Relaxed surfaces of HfPtNi2 (P4/mmm)

Miller indices refer to the conventional cell with roughly a = 3.9 Å, c = 3.8 Å. A slab's termination, or an adsorbate's site, needn't be the most stable one. Unless it was free, the lattice is the bulk crystal's, which may come from another functional.

A (111) slab (7 Hf, 14 Ni and 7 Pt atoms), relaxed in r2SCAN:
28
Lattice="5.3677 0 0 2.6145 4.6879 0 0 0 28.2007" pbc="T T F"
Pt 1.409 0.828 7.512
Hf 5.373 3.156 7.526
Ni 4.091 0.864 7.588
Ni 2.747 3.152 7.588
Hf 2.747 1.613 9.645
Ni 5.425 1.637 9.716
Ni 4.072 3.941 9.716
Pt 6.74 3.958 9.712
Hf 0.144 0.085 11.897
Ni 2.826 0.084 11.911
Ni 1.45 2.427 11.911
Pt 4.128 2.424 11.911
Pt 1.515 0.89 14.1
Ni 4.199 0.89 14.1
Ni 2.823 3.234 14.1
Hf 5.506 3.234 14.1
Hf 2.887 1.695 16.304
Ni 5.573 1.696 16.29
Ni 4.195 4.041 16.29
Pt 6.885 4.044 16.29
Ni 2.974 0.143 18.485
Ni 1.573 2.527 18.485
Pt 4.273 2.509 18.488
Hf 0.284 0.167 18.555
Ni 4.307 0.916 20.613
Ni 2.898 3.316 20.613
Pt 1.621 0.952 20.688
Hf 5.64 3.312 20.674

A (001) slab (4 Hf, 8 Ni and 4 Pt atoms), relaxed in r2SCAN with the first 8 atoms held:
16
Lattice="3.8443 0 0 0 3.8443 0 0 0 28.1115" pbc="T T F"
Hf 0 0 11.246
Pt 1.922 1.922 11.246
Ni 1.922 0 13.119
Ni 0 1.922 13.119
Hf 0 0 14.992
Pt 1.922 1.922 14.992
Ni 1.922 0 16.865
Ni 0 1.922 16.865
Hf 0 0 7.413
Pt 1.922 1.922 7.624
Ni 1.922 0 9.371
Ni 0 1.922 9.371
Hf 0 0 18.787
Pt 1.922 1.922 18.76
Ni 1.922 0 20.515
Ni 0 1.922 20.515

A (100) slab (4 Hf, 8 Ni and 4 Pt atoms), relaxed in r2SCAN with the first 8 atoms held:
16
Lattice="3.7461 0 0 0 3.8443 0 0 0 28.4549" pbc="T T F"
Hf 0 0 11.344
Ni 1.873 1.922 11.344
Ni 1.873 0 13.266
Pt 0 1.922 13.266
Hf 0 0 15.189
Ni 1.873 1.922 15.189
Ni 1.873 0 17.111
Pt 0 1.922 17.111
Hf 0 0 7.43
Ni 1.873 1.922 7.694
Ni 1.873 0 9.398
Pt 0 1.922 9.416
Ni 1.873 1.922 19.047
Hf 0 0 19.091
Ni 1.873 0 20.842
Pt 0 1.922 20.898

A (212) slab (18 Hf, 36 Ni and 18 Pt atoms), relaxed in r2SCAN:
72
Lattice="5.3677 0 0 -0.1388 16.2864 0 0 0 26.3991" pbc="T T F"
Pt 1.362 1.292 7.643
Ni 4.15 1.274 7.694
Hf -0.031 7.177 8.25
Hf 2.612 15.405 8.224
Ni 2.788 7.152 8.297
Ni -0.028 15.365 8.255
Pt 1.385 4.998 8.758
Ni 4.093 5.038 8.834
Pt 4.025 13.164 8.784
Ni 1.322 13.211 8.853
Hf 2.745 2.746 9.359
Ni 0.063 2.78 9.432
Hf -0.019 10.921 9.393
Ni 2.735 10.929 9.48
Pt 1.39 8.688 9.889
Ni 4.079 8.672 9.94
Ni 1.454 0.496 10.101
Pt 4.12 0.5 10.104
Hf 2.74 6.352 10.623
Ni 0.066 6.407 10.651
Hf -0.013 14.501 10.652
Ni 2.667 14.529 10.702
Ni 1.457 4.094 11.327
Pt 4.131 4.11 11.323
Ni 4.067 12.235 11.31
Pt 1.368 12.252 11.308
Ni 0.069 9.998 11.87
Hf 2.756 9.995 11.886
Hf 0.144 1.881 11.962
Ni 2.823 1.884 11.964
Ni 1.441 7.747 12.524
Pt 4.127 7.745 12.536
Pt 1.376 15.905 12.591
Ni 4.062 15.901 12.592
Hf 0.139 5.491 13.2
Ni 2.823 5.491 13.2
Ni 0.069 13.635 13.2
Hf 2.753 13.635 13.2
Ni 1.445 11.368 13.807
Pt 4.131 11.364 13.808
Pt 1.518 3.237 13.863
Ni 4.204 3.236 13.875
Hf 0.134 9.102 14.437
Ni 2.822 9.099 14.436
Ni 0.209 0.985 14.529
Hf 2.889 0.988 14.513
Pt 1.514 6.872 15.076
Ni 4.189 6.889 15.072
Ni 1.44 15.034 15.089
Pt 4.139 15.017 15.091
Ni 0.212 4.575 15.748
Ni 2.839 12.74 15.697
Hf 0.152 12.768 15.748
Hf 2.905 4.631 15.776
Pt 1.526 10.482 16.295
Ni 4.191 10.486 16.298
Ni 1.566 2.31 16.459
Pt 4.255 2.295 16.51
Ni 2.91 0.054 16.919
Hf 0.296 0.061 17.006
Ni 0.215 8.203 16.967
Hf 2.9 8.237 17.04
Ni 4.184 14.058 17.546
Ni 1.552 5.945 17.565
Pt 4.26 5.984 17.641
Pt 1.481 14.105 17.615
Hf 0.309 3.805 18.149
Ni 2.858 3.83 18.102
Ni 0.167 11.904 18.144
Hf 2.895 11.864 18.175
Ni 1.495 9.709 18.705
Pt 4.283 9.691 18.757
